Relaxed structures: P-3m1 MgAl2C2(10-11) on I-42d CuInS2(101)

3 cells of MgAl2C2(10-11) on 2 of CuInS2(101), with [11-2-3] along [11-1]; the film is strained by +3.7% and +0.7% in the plane and −1.8% along its normal. The learned potential PET-MAD placed the film on the substrate, for up to three pairs of terminations. DFT then relaxed up to 6 Å on each side of the interface, with the rest of the substrate held and the rest of the film rigid, and the same atoms of each slab alone.

The interface (42 Al, 42 C, 20 Cu, 20 In, 21 Mg and 40 S atoms), relaxed in r2SCAN+rVV10:
185
Lattice="-2.7485 6.1944 0 -8.2456 -6.1944 0 0 0 56" pbc="T T F"
S -6.893 -0.528 7.042
S -1.396 -0.528 7.042
S -9.383 -2.906 8.243
S -3.886 -2.906 8.243
In -7.856 1.217 8.327
In -2.358 1.217 8.327
In -5.48 -1.175 8.908
In -2.731 5.019 8.908
S -9.729 0.827 9.825
S -4.232 0.827 9.825
Cu -8.348 -3.522 10.183
Cu -5.6 2.673 10.183
S -7.009 -1.733 10.827
S -4.26 4.461 10.827
Cu -8.227 0.115 11.429
Cu -2.73 0.115 11.429
S -6.885 1.922 11.939
S -1.388 1.922 11.939
In -5.497 -2.343 12.687
In -2.748 3.852 12.687
S -9.46 -0.489 13.302
S -3.963 -0.489 13.302
In -8.246 -4.83 13.918
In -5.497 1.364 13.918
S -6.871 -2.906 14.677
S -4.123 3.289 14.677
Cu -8.246 -1.123 15.15
Cu -2.748 -1.123 15.15
S -7.031 0.73 15.765
S -1.534 0.73 15.765
Cu -5.497 -3.61 16.381
Cu -2.748 2.584 16.381
S -9.62 -1.828 16.854
S -4.123 -1.828 16.854
In -8.246 -6.098 17.613
In -5.497 0.097 17.613
S -6.712 -4.244 18.229
S -3.963 1.95 18.229
In -8.246 -2.391 18.844
In -5.497 3.803 18.844
S -6.871 -0.467 19.603
S -1.374 -0.467 19.603
Cu -8.246 1.316 20.076
Cu -2.748 1.316 20.076
S -4.282 -3.025 20.692
S -1.534 3.17 20.692
Cu -5.497 -1.171 21.308
Cu -2.748 5.023 21.308
S -9.62 0.611 21.78
S -4.123 0.611 21.78
In -8.246 -3.659 22.539
In -5.497 2.536 22.539
S -6.712 -1.805 23.155
S -3.963 4.389 23.155
In -8.246 0.048 23.771
In -2.748 0.048 23.771
S -6.871 1.973 24.529
S -1.374 1.973 24.529
Cu -5.497 -2.439 25.002
Cu -2.748 3.755 25.002
S -9.78 -0.586 25.618
S -4.282 -0.586 25.618
Cu -8.25 -4.927 26.249
Cu -5.441 1.299 26.192
S -6.895 -3.109 26.643
S -4.066 3.046 26.721
In -8.312 -1.268 27.499
In -2.76 -1.282 27.479
S -6.813 0.65 27.92
S -1.232 0.557 28.081
In -5.441 -3.623 28.612
In -2.7 2.43 28.756
Cu -5.272 0.154 29.389
S -9.614 -1.791 29.601
S -4.156 -1.712 29.574
Cu -2.781 6.114 29.941
S -7.234 -4.213 30.08
S -4.461 1.992 30.336
Cu -4.321 4.157 30.955
Cu -8.3 -2.405 31.308
Al -6.557 -4.256 32.239
Al -3.967 -2.043 32.209
Al -1.164 0.098 32.294
C -7.463 2.397 32.791
C -4.807 4.55 32.8
C -10.273 0.332 32.868
Mg -4.819 1.763 32.866
Mg -7.436 -0.211 33.035
Mg -2.089 3.925 33.074
C -7.771 -2.606 33.189
C -5.052 -0.577 33.189
C -2.273 1.546 33.247
Al -5.888 -2.285 33.822
Al -3.184 -0.16 33.819
Al -8.633 -4.307 33.851
Al -7.1 1.998 34.718
Al -4.391 4.052 34.726
Al -9.859 -0.081 34.753
C -7.964 0.289 35.362
C -5.23 2.35 35.36
C -2.499 4.415 35.367
Mg -8.102 -2.21 35.586
Mg -5.391 -0.166 35.563
Mg -2.639 1.925 35.556
C -8.283 -4.701 35.791
C -5.565 -2.644 35.772
C -2.803 -0.595 35.752
Al -6.394 -4.36 36.38
Al -3.668 -2.3 36.376
Al -0.915 -0.228 36.372
Al -7.631 -0.088 37.306
Al -4.884 1.973 37.297
Al -2.139 4.036 37.3
C -8.486 -1.802 37.926
C -5.737 0.263 37.926
C -2.988 2.327 37.926
Mg -8.656 -4.302 38.12
Mg -5.908 -2.237 38.12
Mg -3.159 -0.172 38.12
C -8.825 1.458 38.314
C -6.077 3.523 38.314
C -3.328 5.588 38.314
Al -9.683 -0.249 38.937
Al -6.934 1.816 38.937
Al -4.186 3.88 38.937
Al -8.161 -2.18 39.859
Al -5.413 -0.115 39.859
Al -2.664 1.95 39.859
C -9.019 -3.887 40.481
C -6.271 -1.822 40.481
C -3.522 0.243 40.481
Mg -6.442 -4.322 40.675
Mg -3.693 -2.257 40.675
Mg -0.945 -0.192 40.675
C -9.359 -0.626 40.869
C -6.61 1.438 40.869
C -3.862 3.503 40.869
Al -7.468 -0.269 41.491
Al -4.72 1.796 41.491
Al -1.971 3.86 41.491
Al -8.695 -4.265 42.413
Al -5.946 -2.2 42.413
Al -3.198 -0.135 42.413
C -6.804 -3.907 43.036
C -4.056 -1.842 43.036
C -1.307 0.222 43.036
Mg -9.724 -0.213 43.23
Mg -6.975 1.852 43.23
Mg -4.227 3.917 43.23
C -7.144 -0.647 43.424
C -4.395 1.418 43.424
C -1.647 3.483 43.424
Al -8.002 -2.354 44.046
Al -5.253 -0.289 44.046
Al -2.505 1.775 44.046
Al -6.473 -4.282 44.964
Al -3.724 -2.217 44.964
Al -0.976 -0.152 44.964
C -10.075 0.195 45.554
C -7.326 2.259 45.554
C -4.577 4.324 45.554
Mg -7.512 -0.229 45.757
Mg -4.764 1.836 45.757
Mg -2.015 3.901 45.757
C -7.653 -2.73 45.992
C -4.905 -0.665 45.992
C -2.156 1.4 45.992
Al -8.511 -4.438 46.625
Al -5.762 -2.373 46.625
Al -3.014 -0.309 46.625
Al -9.72 -0.22 47.486
Al -6.971 1.845 47.486
Al -4.223 3.909 47.486
C -7.876 0.192 48.15
C -5.127 2.257 48.15
C -2.378 4.321 48.15
Mg -8.082 -2.193 48.359
Mg -5.333 -0.128 48.359
Mg -2.585 1.937 48.359
C -8.159 -4.837 48.566
C -5.411 -2.772 48.566
C -2.662 -0.708 48.566
Al -6.263 -4.497 48.979
Al -3.515 -2.433 48.979
Al -0.766 -0.368 48.979

The strained slab of P-3m1 MgAl2C2(10-11) alone (42 Al, 42 C and 21 Mg atoms), relaxed in r2SCAN+rVV10:
105
Lattice="-2.7485 6.1944 0 -8.2456 -6.1944 0 0 0 30.24" pbc="T T F"
Al -6.632 -4.163 6.801
Al -3.884 -2.098 6.802
Al -1.135 -0.033 6.802
C -10.237 0.312 7.222
C -7.488 2.375 7.223
C -4.74 4.441 7.223
Mg -7.489 -0.256 7.447
Mg -4.741 1.81 7.447
Mg -1.994 3.874 7.447
C -7.765 -2.656 7.647
C -5.017 -0.591 7.646
C -2.269 1.474 7.646
Al -8.659 -4.326 8.299
Al -5.91 -2.262 8.299
Al -3.162 -0.197 8.3
Al -9.857 -0.089 9.165
Al -7.108 1.976 9.165
Al -4.36 4.041 9.165
C -7.968 0.268 9.797
C -5.22 2.333 9.797
C -2.471 4.398 9.797
Mg -8.121 -2.239 10.03
Mg -5.372 -0.175 10.03
Mg -2.623 1.89 10.03
C -8.29 -4.731 10.229
C -5.542 -2.666 10.229
C -2.793 -0.602 10.23
Al -6.398 -4.381 10.825
Al -3.65 -2.316 10.825
Al -0.901 -0.251 10.825
Al -7.626 -0.109 11.746
Al -4.878 1.956 11.746
Al -2.129 4.02 11.746
C -8.475 -1.824 12.369
C -5.727 0.241 12.369
C -2.978 2.306 12.369
Mg -8.646 -4.324 12.564
Mg -5.898 -2.259 12.564
Mg -3.149 -0.194 12.564
C -8.815 1.437 12.758
C -6.067 3.501 12.758
C -3.318 5.566 12.758
Al -9.673 -0.271 13.38
Al -6.924 1.794 13.38
Al -4.176 3.859 13.38
Al -8.151 -2.202 14.302
Al -5.402 -0.137 14.302
Al -2.654 1.928 14.302
C -9.009 -3.909 14.924
C -6.261 -1.844 14.924
C -3.512 0.221 14.924
Mg -6.431 -4.344 15.118
Mg -3.683 -2.279 15.118
Mg -0.934 -0.214 15.118
C -9.349 -0.648 15.312
C -6.6 1.417 15.312
C -3.852 3.481 15.312
Al -7.458 -0.291 15.935
Al -4.709 1.774 15.935
Al -1.961 3.839 15.935
Al -8.685 -4.287 16.857
Al -5.936 -2.222 16.857
Al -3.188 -0.157 16.857
C -6.794 -3.929 17.479
C -4.045 -1.864 17.479
C -1.297 0.201 17.479
Mg -9.714 -0.234 17.673
Mg -6.965 1.83 17.673
Mg -4.217 3.895 17.673
C -7.134 -0.668 17.867
C -4.385 1.396 17.867
C -1.637 3.461 17.867
Al -7.992 -2.376 18.489
Al -5.243 -0.311 18.489
Al -2.494 1.754 18.489
Al -6.463 -4.303 19.407
Al -3.714 -2.239 19.407
Al -0.966 -0.174 19.407
C -10.065 0.173 19.998
C -7.316 2.238 19.998
C -4.567 4.302 19.998
Mg -7.502 -0.251 20.201
Mg -4.754 1.814 20.201
Mg -2.005 3.879 20.201
C -7.643 -2.752 20.436
C -4.895 -0.687 20.436
C -2.146 1.378 20.436
Al -8.501 -4.46 21.068
Al -5.752 -2.395 21.068
Al -3.004 -0.331 21.068
Al -9.71 -0.242 21.93
Al -6.961 1.823 21.93
Al -4.213 3.888 21.93
C -7.866 0.17 22.593
C -5.117 2.235 22.593
C -2.368 4.3 22.593
Mg -8.072 -2.214 22.802
Mg -5.323 -0.15 22.802
Mg -2.575 1.915 22.802
C -8.149 -4.859 23.009
C -5.401 -2.794 23.009
C -2.652 -0.73 23.009
Al -6.253 -4.519 23.422
Al -3.505 -2.454 23.422
Al -0.756 -0.389 23.422

The interface (42 Al, 42 C, 20 Cu, 20 In, 21 Mg and 40 S atoms), relaxed in r2SCAN+rVV10:
185
Lattice="-2.7485 6.1944 0 -8.2456 -6.1944 0 0 0 56" pbc="T T F"
S -6.781 -4.136 6.992
S -4.032 2.058 6.992
Cu -8.252 -5.532 7.629
Cu -5.503 0.663 7.629
Cu -7.936 -2.775 8.28
Cu -5.187 3.42 8.28
S -7.004 -0.626 8.459
S -1.507 -0.626 8.459
In -8.35 1.441 9.04
In -2.853 1.441 9.04
S -9.519 -2.957 9.823
S -4.022 -2.957 9.823
In -5.496 -1.04 10.408
In -2.747 5.154 10.408
S -9.6 0.859 11.147
S -4.103 0.859 11.147
Cu -8.233 -3.565 11.63
Cu -5.484 2.629 11.63
S -7.031 -1.709 12.242
S -4.282 4.486 12.242
Cu -8.246 0.145 12.857
Cu -2.748 0.145 12.857
S -6.871 1.927 13.33
S -1.374 1.927 13.33
In -5.497 -2.343 14.089
In -2.748 3.852 14.089
S -9.46 -0.489 14.705
S -3.963 -0.489 14.705
In -8.246 -4.83 15.32
In -5.497 1.364 15.32
S -6.871 -2.906 16.079
S -4.123 3.289 16.079
Cu -8.246 -1.123 16.552
Cu -2.748 -1.123 16.552
S -7.031 0.73 17.168
S -1.534 0.73 17.168
Cu -5.497 -3.61 17.784
Cu -2.748 2.584 17.784
S -9.62 -1.828 18.256
S -4.123 -1.828 18.256
In -8.246 -6.098 19.015
In -5.497 0.097 19.015
S -6.712 -4.244 19.631
S -3.963 1.95 19.631
In -8.246 -2.391 20.247
In -5.497 3.803 20.247
S -6.871 -0.467 21.006
S -1.374 -0.467 21.006
Cu -8.246 1.316 21.478
Cu -2.748 1.316 21.478
S -4.282 -3.025 22.094
S -1.534 3.17 22.094
Cu -5.497 -1.171 22.71
Cu -2.748 5.023 22.71
S -9.62 0.611 23.183
S -4.123 0.611 23.183
In -8.246 -3.659 23.942
In -5.497 2.536 23.942
S -6.712 -1.805 24.557
S -3.963 4.389 24.557
In -8.246 0.048 25.173
In -2.748 0.048 25.173
S -6.896 1.974 25.94
S -1.349 1.948 25.959
Cu -2.749 3.75 26.408
Cu -5.598 -2.488 26.539
S -9.72 -0.608 26.97
S -4.324 -0.594 26.972
Cu -8.248 -4.992 27.687
Cu -5.543 1.223 27.661
S -4.201 3.036 28.027
S -6.79 -3.36 28.35
In -7.946 -1.235 28.668
In -2.761 -1.208 28.817
S -1.262 0.618 29.555
S -6.731 0.72 29.632
In -2.649 2.564 29.913
S -9.945 -1.381 30.068
S -4.516 -1.556 30.452
In -5.517 -3.762 30.693
Al -6.509 0.226 32.012
Al -9.388 -1.637 32.205
Al -3.865 2.454 32.409
C -7.505 -1.325 32.733
C -4.766 0.767 32.819
C -1.945 2.801 32.807
Mg -4.419 -1.632 32.89
Mg -1.815 0.239 32.902
C -7.792 1.885 32.889
Mg -7.688 -3.948 33.03
C -4.965 3.971 33.232
C -10.533 -0.104 33.253
Al -8.619 0.228 33.711
Al -5.952 2.251 33.722
Al -3.108 4.394 33.857
Al -7.042 -1.703 34.615
Al -4.35 0.385 34.717
Al -1.617 2.406 34.769
C -7.939 -3.386 35.335
C -5.183 -1.352 35.327
C -2.487 0.724 35.359
Mg -8.03 -5.903 35.541
Mg -2.655 -1.801 35.528
Mg -5.387 -3.847 35.593
C -8.272 -0.096 35.705
C -5.585 1.926 35.721
C -2.747 3.955 35.775
Al -9.091 -1.839 36.327
Al -6.401 0.198 36.341
Al -3.662 2.271 36.357
Al -7.622 -3.776 37.284
Al -4.864 -1.712 37.277
Al -2.115 0.342 37.268
C -8.468 -5.49 37.9
C -5.72 -3.425 37.9
C -2.971 -1.36 37.9
Mg -8.639 0.269 38.094
Mg -5.891 2.334 38.094
Mg -3.142 4.399 38.094
C -8.808 -2.229 38.288
C -6.059 -0.165 38.288
C -3.311 1.9 38.288
Al -6.917 -1.872 38.91
Al -4.168 0.193 38.91
Al -1.42 2.257 38.91
Al -8.144 -5.868 39.832
Al -5.395 -3.803 39.832
Al -2.647 -1.738 39.832
C -9.002 0.684 40.455
C -6.253 2.749 40.455
C -3.505 4.814 40.455
Mg -9.173 -1.816 40.649
Mg -6.424 0.249 40.649
Mg -3.676 2.314 40.649
C -6.593 -2.25 40.843
C -3.844 -0.185 40.843
C -1.096 1.88 40.843
Al -7.451 -3.957 41.465
Al -4.702 -1.892 41.465
Al -1.954 0.172 41.465
Al -8.677 0.306 42.387
Al -5.929 2.371 42.387
Al -3.18 4.436 42.387
C -9.535 -1.401 43.009
C -6.787 0.664 43.009
C -4.038 2.729 43.009
Mg -6.958 -1.836 43.203
Mg -4.209 0.229 43.203
Mg -1.461 2.294 43.203
C -7.127 -4.335 43.398
C -4.378 -2.27 43.398
C -1.629 -0.205 43.398
Al -10.733 0.152 44.02
Al -7.984 2.217 44.02
Al -5.236 4.282 44.02
Al -9.204 -1.775 44.938
Al -6.455 0.29 44.938
Al -3.707 2.354 44.938
C -7.309 -1.429 45.528
C -4.56 0.636 45.528
C -1.812 2.701 45.528
Mg -7.495 -3.917 45.731
Mg -4.746 -1.852 45.731
Mg -1.998 0.213 45.731
C -10.384 -0.223 45.966
C -7.636 1.841 45.966
C -4.887 3.906 45.966
Al -8.493 0.133 46.598
Al -5.745 2.198 46.598
Al -2.996 4.263 46.598
Al -6.954 -1.843 47.46
Al -4.205 0.221 47.46
Al -1.457 2.286 47.46
C -7.858 -3.496 48.123
C -5.109 -1.431 48.123
C -2.361 0.634 48.123
Mg -8.064 -5.88 48.332
Mg -5.316 -3.816 48.332
Mg -2.567 -1.751 48.332
C -8.142 -0.266 48.54
C -5.393 1.799 48.54
C -2.645 3.864 48.54
Al -8.995 -1.991 48.953
Al -6.246 0.074 48.953
Al -3.498 2.139 48.953
